Relaxed point defects in Sc3In2Cu5O10 (C2/m)

Each is one defect in a periodic cell, named by the atoms that it adds and removes. Nearby atoms may have rearranged, and its site needn't be the most stable one. Unless it was free, the lattice is the bulk crystal's, which may come from another functional.

One interstitial Sc atom (Cu20In8O40Sc13, charge +2, atomic moments summing to 0.8 μB), relaxed in r2SCAN:
81
Lattice="-4.6931 -8.1349 5.7151 4.6931 -8.1349 -5.7151 11.2823 0 0.015" pbc="T T T"
O 12.156 -8.087 -4.692
O 6.516 -8.043 -4.696
Cu 6.559 -10.401 -2.873
Cu 3.875 -9.74 -2.875
Cu 9.305 -9.719 -2.853
Cu 6.585 -8.018 -2.86
Cu 12.216 -8.027 -2.853
Cu 3.731 -6.532 -2.87
Cu 9.42 -6.532 -2.855
Cu 6.577 -4.825 -2.864
Cu 12.218 -4.827 -2.86
Cu 12.222 -11.503 -2.849
O 6.631 -11.661 -1.255
O 0.881 -14.607 -1.056
O 3.828 -12.965 -1.05
O 9.455 -12.977 -1.054
O 0.964 -11.444 -1.043
O 3.688 -9.737 -1.05
O 9.338 -9.744 -1.025
O 0.999 -8.088 -1.032
O 6.642 -8.048 -1.026
O 3.703 -6.538 -1.036
O 9.365 -6.528 -1.027
O 0.949 -4.844 -1.041
O 6.571 -4.827 -1.04
O 9.443 -3.284 -1.031
O 3.754 -3.242 -1.017
O 0.946 -1.683 -1.017
O 6.555 -1.655 -1.037
Sc 2.841 -4.878 -0.186
In 2.822 -14.619 -0.06
In 5.658 -9.77 -0.128
Sc 8.447 -4.887 -0.059
In 8.467 -14.625 -0.028
Sc 2.822 -11.38 -0.034
Sc 8.481 -11.391 -0.023
In 11.281 -9.774 -0.042
Sc 2.828 -8.149 0.026
In -0.005 -6.493 0.011
In 5.639 -6.487 0.042
Sc 11.269 -3.256 0.025
Sc 5.644 -3.248 0.024
In 8.465 -1.639 0.049
Sc 0.012 -13.022 0.054
Sc 8.463 -8.13 0.062
In 2.806 -1.63 0.119
Sc 5.621 -13.017 0.166
O 4.757 -14.672 1.024
O 10.376 -14.667 1.031
O 1.894 -12.963 1.027
O 7.512 -12.977 1.02
O 4.711 -11.384 1.009
O 10.302 -11.42 1.04
O 1.908 -9.795 1.032
O 7.52 -9.825 1.007
O 4.677 -8.161 1.019
O 4.634 -4.835 1.029
O 10.293 -4.848 1.049
O 7.5 -3.314 1.043
O 4.78 -1.602 1.037
O 10.408 -1.615 1.026
O 10.344 -8.152 1.062
O 7.577 -6.479 1.051
O 1.924 -6.391 1.232
O 1.837 -3.541 1.233
Cu 4.598 -8.194 2.833
Cu 4.788 -4.823 2.843
Cu -0.993 -11.383 2.859
Cu 4.758 -11.383 2.851
Cu 1.884 -9.913 2.856
Cu 7.529 -9.897 2.861
Cu -0.85 -8.202 2.864
Cu 1.903 -7.559 2.855
Cu 7.524 -6.406 2.864
Sc 1.891 -4.915 2.85
Cu -1.016 -4.826 2.851
O 1.839 -6.386 4.472
O -0.907 -8.156 4.679
O 4.705 -8.149 4.652
Sc 0.941 -8.146 5.678
Sc 6.588 -8.129 5.656

One interstitial In atom (Cu20In9O40Sc12, charge +3), loosely relaxed in r2SCAN:
81
Lattice="-4.6931 -8.1349 5.7151 4.6931 -8.1349 -5.7151 11.2823 0 0.015" pbc="T T T"
O 6.55 -8.145 -4.68
O 12.163 -8.108 -4.68
Cu 12.219 -11.466 -2.854
Cu 3.85 -9.745 -2.855
Cu 9.322 -9.734 -2.865
Cu 6.578 -8.105 -2.859
Cu 12.219 -8.069 -2.858
Cu 3.763 -6.516 -2.892
Cu 6.581 -4.843 -2.861
Cu 12.218 -4.814 -2.859
Cu 6.537 -10.563 -2.845
Cu 9.397 -6.511 -2.842
O 0.906 -14.64 -1.051
O 6.537 -14.565 -1.128
O 9.397 -12.972 -1.084
O 6.587 -11.493 -1.105
O 0.982 -11.436 -1.055
O 0.994 -8.107 -1.05
O 3.726 -6.533 -1.067
O 3.798 -3.265 -1.083
O 3.853 -12.973 -1.036
O 3.74 -9.757 -1.034
O 9.336 -9.751 -1.044
O 6.606 -8.141 -1.041
O 9.349 -6.503 -1.019
O 0.946 -4.835 -1.047
O 6.588 -4.837 -1.03
O 9.422 -3.297 -0.994
O 0.918 -1.65 -1.042
O 6.546 -1.631 -1.042
Sc 2.851 -4.874 -0.237
In 2.821 -14.633 -0.023
In 8.47 -14.629 0.009
Sc 0.015 -13.023 -0.008
Sc 2.816 -11.387 -0.013
Sc 8.481 -11.371 0.011
In 5.633 -9.765 0.04
In 11.282 -9.773 -0.042
Sc 2.83 -8.145 -0.022
Sc 8.464 -8.129 0.025
In 5.64 -6.498 0.009
In 11.271 -6.5 -0.011
Sc 8.448 -4.891 -0.001
Sc 5.648 -3.246 0.001
Sc 11.267 -3.237 -0.011
In 2.828 -1.635 -0.039
In 8.463 -1.636 0.045
Sc 5.632 -0.016 0.015
Sc 5.611 -13.017 0.218
O 4.735 -14.674 1.049
O 10.393 -14.643 1.016
O 1.877 -12.978 1.023
O 7.515 -12.97 1.029
O 10.322 -11.437 1
O 1.919 -9.771 1.025
O 7.546 -9.788 1.03
O 10.335 -8.149 1.044
O 7.552 -6.507 1.048
O 4.61 -4.836 1.013
O 7.482 -3.304 1.045
O 4.726 -1.625 1.027
O 4.665 -11.408 1.072
O 4.648 -8.116 1.052
O 1.921 -6.431 1.11
O 10.35 -4.847 1.077
O 1.872 -3.358 1.1
O 10.409 -1.624 1.053
Cu -0.945 -11.438 2.807
Cu 1.883 -9.84 2.849
Cu -0.843 -8.159 2.843
In 1.882 -4.905 2.842
Cu 4.642 -4.839 2.822
Cu 4.717 -11.442 2.899
Cu 7.527 -9.841 2.859
Cu 4.608 -8.138 2.865
Cu 1.89 -7.421 2.858
Cu 7.523 -6.482 2.865
Cu -0.873 -4.862 2.869
O -0.882 -8.12 4.657
O 4.716 -8.142 4.676
Sc 6.588 -8.134 5.694

One interstitial In atom (Cu20In9O40Sc12, charge +1), loosely relaxed in r2SCAN:
81
Lattice="-4.6931 -8.1349 5.7151 4.6931 -8.1349 -5.7151 11.2823 0 0.015" pbc="T T T"
Sc 10.339 -8.137 -5.674
O 12.204 -8.154 -4.663
O 6.552 -8.121 -4.694
In 5.631 -9.79 -3.081
Cu 6.935 -12.018 -2.872
Cu 3.063 -9.768 -2.882
Cu 6.914 -7.551 -2.879
Cu 3.757 -6.51 -2.855
Cu 12.271 -11.393 -2.844
Cu 9.361 -9.766 -2.844
Cu 12.27 -8.158 -2.844
Cu 9.333 -6.508 -2.845
Cu 6.599 -4.893 -2.845
Cu 12.233 -4.867 -2.843
O 9.413 -3.303 -1.07
O 0.904 -1.622 -1.059
O 6.539 -14.667 -1.019
O 0.893 -14.62 -1.045
O 9.442 -12.989 -1.014
O 3.799 -12.943 -1.04
O 6.688 -11.564 -1.037
O 0.956 -11.446 -1.033
O 3.562 -9.758 -1.041
O 9.344 -9.765 -1.021
O 0.963 -8.121 -1.041
O 6.681 -7.999 -1.047
O 3.722 -6.518 -1.028
O 9.37 -6.494 -1.02
O 0.969 -4.858 -1.044
O 6.605 -4.821 -1.017
O 3.803 -3.311 -1.036
O 6.509 -1.627 -1.021
In 2.833 -14.609 -0.066
In 5.645 -9.772 -0.1
Sc 11.263 -3.276 -0.104
In 2.848 -1.639 -0.08
In 8.446 -1.644 -0.06
In 8.464 -14.636 0.011
Sc -0.002 -13.015 0.034
Sc 5.651 -13.027 0.026
Sc 2.811 -11.377 0.037
Sc 8.468 -11.399 0.043
In 11.274 -9.779 -0.007
Sc 2.807 -8.142 0.033
Sc 8.466 -8.131 0.033
In -0.006 -6.494 0.019
In 5.646 -6.484 0.042
Sc 2.83 -4.901 -0.037
Sc 8.462 -4.887 0.019
Sc 5.643 -3.25 0.029
O 4.724 -14.652 1.049
O 10.393 -14.679 1.047
O 1.866 -13 1.046
O 4.701 -11.402 0.997
O 7.527 -9.765 1.009
O 4.687 -8.173 1.007
O 1.916 -6.492 1.048
O 10.333 -4.801 1.036
O 1.862 -3.3 1.026
O 7.51 -3.283 1.045
O 4.719 -1.631 1.048
O 10.36 -1.63 1.03
O 7.509 -13.009 1.064
O 10.328 -11.435 1.056
O 1.885 -9.763 1.059
O 10.322 -8.138 1.056
O 7.588 -6.484 1.064
O 4.667 -4.843 1.057
Cu 4.745 -11.393 2.82
Cu 7.472 -9.769 2.837
Cu 4.728 -8.19 2.824
Cu -0.933 -4.791 2.849
Cu -0.923 -11.444 2.859
Cu 1.819 -9.763 2.871
Cu -0.891 -8.135 2.852
Cu 1.892 -6.481 2.871
Cu 7.54 -6.488 2.871
Cu 4.667 -4.861 2.88
O 4.728 -8.131 4.643
O -0.874 -8.123 4.665
Sc 6.573 -8.105 5.63

One interstitial In atom (Cu20In9O40Sc12, charge +2, atomic moments summing to 0.9 μB), loosely relaxed in r2SCAN:
81
Lattice="-4.6931 -8.1349 5.7151 4.6931 -8.1349 -5.7151 11.2823 0 0.015" pbc="T T T"
Sc 10.34 -8.138 -5.686
O 12.204 -8.155 -4.659
O 6.548 -8.146 -4.681
In 5.633 -9.79 -3.16
Cu 9.352 -9.762 -2.854
Cu 6.873 -7.635 -2.855
Cu 3.764 -6.508 -2.857
Cu 12.224 -4.831 -2.856
Cu 6.896 -11.939 -2.847
Cu 12.288 -11.393 -2.846
Cu 3.157 -9.772 -2.847
Cu 12.297 -8.17 -2.845
Cu 9.316 -6.503 -2.848
Cu 6.589 -4.912 -2.845
O 3.801 -12.939 -1.054
O 0.976 -4.855 -1.053
O 3.801 -3.323 -1.051
O 6.54 -14.651 -1.019
O 0.904 -14.622 -1.046
O 9.431 -12.986 -1.023
O 6.638 -11.485 -1.032
O 0.974 -11.443 -1.038
O 3.651 -9.758 -1.024
O 9.346 -9.763 -1.033
O 0.985 -8.129 -1.046
O 6.639 -8.072 -1.04
O 3.724 -6.52 -1.031
O 9.359 -6.497 -1.026
O 6.602 -4.837 -1.019
O 9.401 -3.298 -1.05
O 0.904 -1.621 -1.045
O 6.507 -1.627 -1.028
In 2.838 -14.606 -0.072
Sc 11.255 -3.289 -0.133
In 2.865 -1.64 -0.123
In 8.462 -14.63 0.024
Sc -0.002 -13.013 0.024
Sc 5.64 -13.03 0.023
Sc 2.815 -11.39 0.041
Sc 8.474 -11.391 0.031
In 5.644 -9.774 0.021
In 11.28 -9.78 -0.016
Sc 2.81 -8.135 0.045
Sc 8.474 -8.136 0.029
In 0 -6.5 0.003
In 5.641 -6.487 0.038
Sc 2.835 -4.906 -0.043
Sc 8.455 -4.895 0.03
Sc 5.643 -3.251 0.019
In 8.438 -1.645 -0.047
O 4.715 -14.653 1.047
O 10.401 -14.676 1.044
O 1.867 -13.011 1.045
O 7.499 -12.986 1.047
O 4.69 -11.424 1.027
O 10.327 -11.433 1.04
O 1.9 -9.767 1.047
O 7.549 -9.764 1.032
O 4.679 -8.148 1.038
O 10.325 -8.142 1.039
O 1.918 -6.485 1.049
O 10.34 -4.809 1.024
O 1.849 -3.271 1.04
O 7.509 -3.284 1.048
O 4.713 -1.629 1.039
O 7.576 -6.504 1.058
O 4.658 -4.836 1.054
O 10.386 -1.635 1.056
Cu -0.927 -11.45 2.843
Cu 4.724 -11.415 2.846
Cu -0.897 -8.134 2.835
Cu -0.929 -4.799 2.836
Cu 1.83 -9.764 2.863
Cu 7.485 -9.764 2.855
Cu 4.718 -8.164 2.851
Cu 1.887 -6.455 2.872
Cu 7.543 -6.504 2.869
Cu 4.637 -4.852 2.874
O -0.876 -8.111 4.651
O 4.721 -8.137 4.666
Sc 6.568 -8.092 5.603

O in place of one Cu atom (Cu19In8O41Sc12, charge +1), loosely relaxed in r2SCAN:
80
Lattice="-4.6931 -8.1349 5.7151 4.6931 -8.1349 -5.7151 11.2823 0 0.015" pbc="T T T"
Sc 10.339 -8.139 -5.581
O 6.542 -8.149 -4.689
O 12.239 -8.087 -4.606
O 3.323 -6.687 -3.334
Cu 6.576 -11.433 -2.853
Cu 6.661 -8.178 -2.869
Cu 6.662 -4.828 -2.856
Cu 12.235 -4.835 -2.878
Cu 12.207 -11.523 -2.844
Cu 3.738 -9.774 -2.847
Cu 9.27 -9.825 -2.834
Cu 13.073 -7.646 -2.84
Cu 9.26 -6.445 -2.821
O 1.01 -8.114 -1.163
O 6.63 -8.149 -1.05
O 0.964 -4.835 -1.069
O 3.787 -3.298 -1.051
O 6.439 -14.66 -1.03
O 0.842 -14.639 -1.02
O 3.761 -12.961 -1.03
O 9.434 -12.964 -1.032
O 6.594 -11.451 -1.028
O 0.961 -11.449 -1.039
O 3.696 -9.776 -1.028
O 9.335 -9.761 -1.018
O 9.322 -6.511 -1.003
O 6.618 -4.832 -1.037
O 9.413 -3.29 -0.996
O 0.892 -1.663 -1.049
O 6.529 -1.581 -1.003
O 3.682 -6.526 -0.88
In 8.39 -14.64 -0.154
In 11.296 -9.74 -0.077
In 11.279 -6.512 -0.057
In 2.806 -14.641 -0.033
Sc 0.002 -12.981 0.009
Sc 5.609 -13.018 0.029
Sc 2.811 -11.375 0.042
Sc 8.456 -11.39 0.024
In 5.634 -9.786 -0.025
Sc 2.832 -8.102 0.037
In 5.608 -6.504 -0.042
Sc 2.842 -4.93 -0.009
Sc 8.447 -4.886 0.037
Sc 0.002 -3.286 0.02
Sc 5.64 -3.253 -0.017
In 2.826 -1.663 -0.012
Sc 11.305 -0.063 -0.029
Sc 8.444 -8.137 0.053
In 8.447 -1.629 0.056
O 10.28 -14.701 0.976
O 1.843 -12.995 1.041
O 7.498 -13.004 1.013
O 10.328 -11.409 1.038
O 1.876 -9.768 1.049
O 7.548 -9.786 1.046
O 10.333 -8.145 1.038
O 10.319 -4.866 1.046
O 1.853 -3.3 1.041
O 4.698 -14.632 1.078
O 4.666 -11.435 1.064
O 4.708 -8.188 1.058
O 1.842 -6.509 1.056
O 7.518 -6.512 1.058
O 4.709 -4.802 1.05
O 7.485 -3.297 1.056
O 4.725 -1.65 1.067
O 10.391 -1.628 1.061
Cu -0.923 -11.372 2.845
Cu 4.703 -11.456 2.893
Cu 7.482 -9.829 2.861
Cu 1.791 -9.73 2.877
Cu -0.832 -8.158 2.851
Cu 4.79 -8.218 2.857
Cu 1.709 -6.527 2.863
Cu 7.428 -6.459 2.88
Cu -0.931 -4.835 2.856
Cu 4.784 -4.758 2.863
O 4.748 -8.167 4.664
O -0.878 -8.146 4.68

O in place of one Cu atom (Cu19In8O41Sc12, charge -1), loosely relaxed in r2SCAN:
80
Lattice="-4.6931 -8.1349 5.7151 4.6931 -8.1349 -5.7151 11.2823 0 0.015" pbc="T T T"
O 12.197 -8.136 -4.652
O 6.54 -8.134 -4.606
Cu 6.583 -11.464 -2.875
Cu 3.782 -9.766 -2.853
Cu 3.785 -6.504 -2.853
Cu 6.582 -4.802 -2.882
Cu 12.251 -11.498 -2.836
Cu 9.394 -9.695 -2.79
Cu 6.708 -8.133 -2.769
Cu 12.254 -8.133 -2.838
Cu 9.391 -6.574 -2.789
Cu 12.241 -4.781 -2.834
O 6.597 -11.474 -1.06
O 6.596 -4.794 -1.067
O 0.924 -14.594 -1.018
O 6.568 -14.631 -1.017
O 3.82 -12.965 -1.031
O 9.487 -13.036 -1.041
O 0.954 -11.417 -1.023
O 3.746 -9.75 -1.033
O 9.345 -9.731 -0.962
O 1.025 -8.133 -1.039
O 3.743 -6.514 -1.033
O 9.345 -6.535 -0.962
O 0.955 -4.848 -1.02
O 3.819 -3.301 -1.03
O 9.484 -3.229 -1.039
O 0.928 -1.674 -1.016
O 6.567 -1.634 -1.018
O 6.723 -8.134 -0.923
Sc 8.502 -11.415 -0.123
Sc 8.5 -4.853 -0.127
In 2.873 -14.662 -0.017
In 8.482 -14.643 0.038
Sc 2.837 -11.382 -0.026
In 5.673 -9.781 -0.02
Sc 2.833 -8.136 0.044
In 5.673 -6.489 -0.023
Sc 2.836 -4.886 -0.02
In 2.874 -1.607 -0.012
In 8.481 -1.624 0.038
Sc 0.031 -13.014 0.062
Sc 5.665 -13.03 0.056
In -0.019 -9.734 0.056
In -0.019 -6.538 0.056
Sc 0.03 -3.256 0.063
Sc 5.665 -3.242 0.052
Sc 8.454 -8.134 0.515
O 1.911 -12.985 1.016
O 4.687 -11.422 1.035
O 1.955 -9.788 1.046
O 4.692 -8.136 1.042
O 1.955 -6.489 1.046
O 4.691 -4.852 1.034
O 1.908 -3.286 1.023
O 7.54 -3.288 1.049
O 10.417 -14.67 1.057
O 4.787 -14.626 1.095
O 7.54 -12.985 1.051
O 10.315 -11.462 1.053
O 7.535 -10.044 1.058
O -0.9 -8.137 1.096
O 7.531 -6.223 1.052
O 10.313 -4.811 1.051
O 4.789 -1.646 1.095
O 10.417 -1.604 1.057
O 7.659 -8.133 2.507
Cu -0.93 -11.519 2.861
Cu 4.729 -11.374 2.856
Cu 7.529 -9.941 2.876
Cu 1.969 -9.816 2.873
Cu 4.661 -8.136 2.868
Cu 1.975 -6.462 2.873
Cu 7.516 -6.327 2.871
Cu 4.754 -4.904 2.853
Cu -0.934 -4.748 2.86
O -0.867 -8.134 4.744
O 4.767 -8.132 4.693
Sc -4.642 -8.135 5.692
Sc 0.92 -8.133 5.673

O in place of one Cu atom (Cu19In8O41Sc12, charge -3), loosely relaxed in r2SCAN:
80
Lattice="-4.6931 -8.1349 5.7151 4.6931 -8.1349 -5.7151 11.2823 0 0.015" pbc="T T T"
O 6.569 -8.129 -4.662
O 12.161 -8.083 -4.681
O 15.029 -9.635 -4.644
Cu 6.662 -11.414 -2.859
Cu 3.762 -9.641 -2.852
Cu 3.898 -6.626 -2.856
Cu 9.415 -6.399 -2.893
Cu 12.075 -4.764 -2.869
Cu 12.195 -11.341 -2.8
Cu 9.497 -9.741 -2.835
Cu 12.148 -8.256 -2.839
Cu 6.545 -8.031 -2.826
Cu 6.685 -4.913 -2.801
O 1.929 -6.473 -1.815
O 6.545 -14.61 -1.124
O 3.757 -9.747 -1.05
O 9.385 -6.45 -1.07
O 12.076 -4.45 -1.053
O 3.821 -3.252 -1.069
O 0.919 -14.584 -1.001
O 3.773 -12.939 -1.04
O 9.42 -12.942 -1.024
O 0.986 -11.452 -0.983
O 6.626 -11.366 -1.032
O 9.359 -9.757 -0.998
O 12.1 -8.462 -1.006
O 6.688 -8.09 -0.999
O 4.144 -6.479 -1.026
O 6.692 -4.806 -0.979
O 9.436 -3.221 -0.982
O 6.546 -1.586 -1.043
O 0.882 -1.544 -0.997
Sc 2.797 -4.923 -0.441
Sc 2.783 -7.969 -0.348
In 11.413 -6.461 -0.296
Sc 5.656 -12.969 -0.072
Sc 0.009 -16.21 -0.011
In 2.825 -14.592 0.04
In 8.453 -14.596 -0.003
Sc 2.819 -11.314 0.032
In 5.658 -9.714 0.021
Sc 8.542 -8.111 -0.025
Sc 8.523 -4.819 0.034
Sc 5.571 -3.259 -0.047
In 2.845 -1.665 -0.047
In 8.433 -1.604 0.021
Sc -0.021 -12.956 0.09
Sc 8.498 -11.355 0.093
In 5.75 -6.464 0.219
Sc 0.014 -3.175 0.199
In -0.017 -9.817 0.256
O 1.964 -6.451 0.895
O 4.774 -14.593 0.999
O 10.37 -14.629 1.034
O 7.463 -12.967 1.005
O 4.712 -11.415 1.037
O 2.009 -9.696 1.046
O 4.633 -8.14 1.04
O 10.345 -7.999 1.049
O 10.365 -4.87 1.042
O 4.667 -4.788 1.046
O 1.912 -3.292 1.039
O 4.775 -1.559 1.037
O 1.891 -12.945 1.089
O 10.286 -11.454 1.088
O 7.581 -9.702 1.08
O 7.684 -6.48 1.096
O 7.505 -3.259 1.08
Cu 1.911 -6.472 2.737
Cu -0.933 -4.929 2.847
Cu 4.791 -11.42 2.885
Cu 7.453 -9.701 2.906
Cu 2.041 -9.638 2.859
Cu 4.612 -8.181 2.852
Cu -0.948 -7.9 2.85
Cu 7.675 -6.46 2.917
Cu 4.645 -4.744 2.862
O -0.912 -8.075 4.67
O 4.726 -8.102 4.671
Sc 0.952 -8.106 5.686

O in place of one Cu atom (Cu19In8O41Sc12, charge -2, atomic moments summing to 1 μB), loosely relaxed in r2SCAN:
80
Lattice="-4.6931 -8.1349 5.7151 4.6931 -8.1349 -5.7151 11.2823 0 0.015" pbc="T T T"
O 6.553 -8.159 -4.67
O 15.05 -9.664 -4.614
O 12.161 -8.071 -4.622
Cu 6.655 -11.47 -2.931
Cu 9.409 -9.719 -2.862
Cu 9.459 -6.39 -2.859
Cu 11.985 -4.738 -2.853
Cu 12.273 -11.419 -2.824
Cu 3.738 -9.645 -2.808
Cu 6.491 -8.068 -2.841
Cu 12.243 -8.071 -2.79
Cu 3.942 -6.665 -2.844
Cu 6.627 -4.902 -2.811
O 2.333 -5.67 -2.492
O 6.587 -14.621 -1.088
O 6.636 -11.385 -1.101
O 3.834 -3.238 -1.081
O 0.952 -14.605 -1.028
O 9.42 -12.987 -1.04
O 3.765 -12.95 -1
O 1.039 -11.406 -1.015
O 3.739 -9.758 -0.989
O 9.376 -9.703 -1.041
O 0.984 -8.144 -0.975
O 6.641 -8.095 -1.016
O 3.969 -6.698 -0.982
O 9.373 -6.467 -1.035
O 6.621 -4.834 -0.996
O 11.938 -4.695 -0.996
O 9.416 -3.216 -0.99
O 0.866 -1.607 -1.036
O 6.558 -1.589 -1
Sc 2.784 -4.917 -0.597
Sc 5.674 -12.986 -0.105
In 2.837 -1.679 -0.057
Sc -0.008 -12.954 0.036
Sc 8.53 -11.36 0.027
In 5.681 -9.764 -0.017
Sc 8.491 -8.108 -0.021
In 0.01 -6.448 0.023
Sc 8.468 -4.823 -0.019
Sc 5.553 -3.257 -0.015
In 2.831 -14.619 0.069
In 8.482 -14.57 0.13
Sc 2.848 -11.363 0.066
In 0.017 -9.769 0.057
Sc 2.86 -8.098 0.068
In 8.436 -1.602 0.077
In 5.694 -6.481 0.171
Sc -0.01 -3.193 0.158
O 1.972 -6.408 0.928
O -0.808 -14.641 1.012
O 4.787 -14.593 1.025
O 7.436 -12.89 0.999
O 4.739 -11.43 1.043
O 10.328 -11.413 0.965
O 7.586 -9.736 1.041
O 4.646 -4.833 1.013
O 1.881 -3.32 0.964
O 4.757 -1.564 1.033
O 1.877 -12.962 1.084
O 1.962 -9.747 1.09
O 4.721 -8.197 1.131
O 10.314 -8.089 1.066
O 7.641 -6.486 1.069
O 10.259 -4.818 1.108
O 7.487 -3.28 1.068
Cu 2.006 -6.373 2.779
Cu 4.585 -4.843 2.839
Cu 4.824 -11.411 2.885
Cu 7.446 -9.752 2.867
Cu 1.985 -9.693 2.905
Cu 4.691 -8.182 2.937
Cu -0.976 -8.01 2.866
Cu 7.68 -6.471 2.892
Cu -1.041 -4.834 2.903
O -0.906 -8.086 4.682
O 4.709 -8.093 4.747
Sc 0.96 -8.099 5.694
Sc 6.609 -8.095 5.676

O in place of one Sc atom (Cu20In8O41Sc11, charge -1, atomic moments summing to 2 μB), loosely relaxed in r2SCAN:
80
Lattice="-4.6931 -8.1349 5.7151 4.6931 -8.1349 -5.7151 11.2823 0 0.015" pbc="T T T"
O 12.212 -8.135 -4.662
O 6.782 -8.135 -4.574
Cu 9.399 -9.723 -2.856
Cu 9.401 -6.542 -2.852
Cu 6.584 -11.456 -2.806
Cu 12.247 -11.465 -2.794
Cu 3.69 -9.954 -2.808
Cu 6.73 -8.136 -2.802
Cu 12.167 -8.136 -2.844
Cu 3.681 -6.314 -2.806
Cu 6.599 -4.815 -2.807
Cu 12.261 -4.802 -2.799
O 1.107 -14.308 -1.125
O 1.11 -1.964 -1.132
O 6.616 -14.629 -1.002
O 3.818 -12.965 -0.996
O 9.417 -12.95 -1.027
O 0.97 -11.371 -0.986
O 6.601 -11.425 -0.993
O 3.718 -9.786 -1.003
O 9.359 -9.747 -1.032
O 0.922 -8.134 -1.042
O 6.581 -8.138 -0.994
O 3.716 -6.482 -1.003
O 9.356 -6.516 -1.027
O 0.972 -4.898 -0.99
O 6.608 -4.846 -0.995
O 3.816 -3.305 -1.003
O 9.41 -3.318 -1.012
O 6.622 -1.632 -1.002
Sc 2.795 -8.136 -0.1
In 2.784 -14.668 0.033
Sc 0.025 -13.095 0.022
Sc 5.645 -13.02 0.031
Sc 2.81 -11.411 0.027
Sc 8.481 -11.384 0.005
In -0.007 -9.781 0.039
In 5.628 -9.783 0.038
Sc 8.453 -8.134 -0.014
In -0.005 -6.488 0.038
In 5.63 -6.491 0.032
Sc 2.808 -4.858 0.032
Sc 8.482 -4.886 0.022
Sc 0.026 -3.174 0.012
Sc 5.647 -3.248 0.016
In 2.783 -1.602 0.033
In 8.518 -14.582 0.134
In 8.519 -1.687 0.148
O 4.788 -14.645 1.039
O 7.56 -9.748 1.03
O 4.599 -8.136 1
O 7.557 -6.528 1.037
O 4.788 -1.63 1.035
O 10.295 -14.424 1.148
O 1.884 -12.934 1.102
O 7.48 -12.918 1.089
O 4.681 -11.431 1.075
O 10.301 -11.393 1.073
O 1.938 -9.724 1.069
O 10.293 -8.136 1.057
O 1.94 -6.551 1.069
O 10.309 -4.878 1.077
O 4.686 -4.841 1.061
O 7.473 -3.353 1.094
O 1.884 -3.335 1.103
O 10.306 -1.842 1.145
Cu 7.667 -9.942 2.836
Cu 4.08 -8.136 2.758
Cu 7.638 -6.344 2.845
Cu -1.02 -11.459 2.887
Cu 4.665 -11.469 2.894
Cu 1.986 -9.696 2.89
Cu -0.928 -8.134 2.854
Cu 1.979 -6.568 2.89
Cu -0.985 -4.807 2.892
Cu 4.697 -4.798 2.878
O 5.736 -8.11 3.757
O 4.497 -8.135 4.586
O -0.837 -8.133 4.655
Sc 0.961 -8.136 5.717

O in place of one Sc atom (Cu20In8O41Sc11, charge -3), loosely relaxed in r2SCAN:
80
Lattice="-4.6931 -8.1349 5.7151 4.6931 -8.1349 -5.7151 11.2823 0 0.015" pbc="T T T"
O 12.182 -8.168 -4.691
O 6.564 -8.149 -4.651
O 14.951 -6.816 -4.558
Cu 12.407 -11.283 -2.957
Cu 3.727 -9.762 -2.863
Cu 12.296 -8.165 -2.873
Cu 6.631 -8.133 -2.85
Cu 9.351 -6.509 -2.867
Cu 6.586 -11.497 -2.833
Cu 9.396 -9.753 -2.847
Cu 3.655 -6.693 -2.799
Cu 6.793 -4.887 -2.838
Cu 12.228 -4.82 -2.807
O 9.041 -13.033 -1.168
O 1.239 -11.168 -1.216
O 3.853 -12.981 -1.084
O 1.004 -8.117 -1.066
O 9.456 -3.316 -1.063
O 6.539 -14.673 -1.006
O 6.602 -11.438 -1.017
O 3.77 -9.727 -1.033
O 9.359 -9.743 -1.034
O 6.659 -8.132 -1.044
O 3.713 -6.501 -0.991
O 9.379 -6.546 -1.041
O 1.012 -4.858 -1
O 6.607 -4.845 -1.031
O 0.923 -1.687 -1.019
O 6.538 -1.651 -1.034
O 3.802 -3.329 -0.856
In 2.763 -14.594 -0.053
In 11.33 -9.866 -0.095
Sc 8.486 -4.912 -0.062
Sc 0.009 -16.2 -0.01
In 8.536 -14.618 0.042
Sc 5.656 -13.037 0.018
Sc 8.525 -11.464 -0.031
Sc 2.783 -11.448 0
In 5.644 -9.788 -0.025
Sc 2.828 -8.176 -0.001
In 0.02 -6.518 -0.025
In 5.669 -6.525 -0.033
Sc 5.68 -3.263 0.042
Sc 0.012 -3.249 -0.002
In 8.495 -1.634 -0.029
Sc 8.493 -8.191 0.086
Sc 2.839 -4.921 0.102
In 2.816 -1.62 0.062
O 10.544 -11.744 0.656
O 4.737 -14.674 1.025
O 4.709 -11.433 1.014
O 1.924 -9.756 1.048
O 7.457 -9.709 1.044
O 4.68 -8.127 1.027
O 10.392 -8.143 1.023
O 7.595 -6.5 0.998
O 4.75 -4.887 1.013
O 10.321 -4.871 1.008
O 7.55 -3.316 0.967
O 10.384 -1.696 1.038
O 2.148 -12.983 1.1
O 7.484 -12.983 1.093
O 1.922 -6.545 1.062
O 1.845 -3.314 1.067
O 4.772 -1.634 1.055
O 9.725 -10.733 1.49
Cu 4.723 -11.474 2.83
Cu -0.919 -8.154 2.845
Cu 4.728 -8.156 2.837
Cu 7.632 -6.679 2.806
Cu 4.499 -4.927 2.796
Cu -0.891 -4.842 2.816
Cu 1.893 -9.749 2.862
Cu 7.505 -9.744 2.876
Cu 1.914 -6.503 2.887
Cu -1.287 -11.144 3.161
O 4.746 -8.172 4.642
O -3.668 -6.782 4.565
O -0.883 -8.159 4.677
Sc 0.955 -8.123 5.711
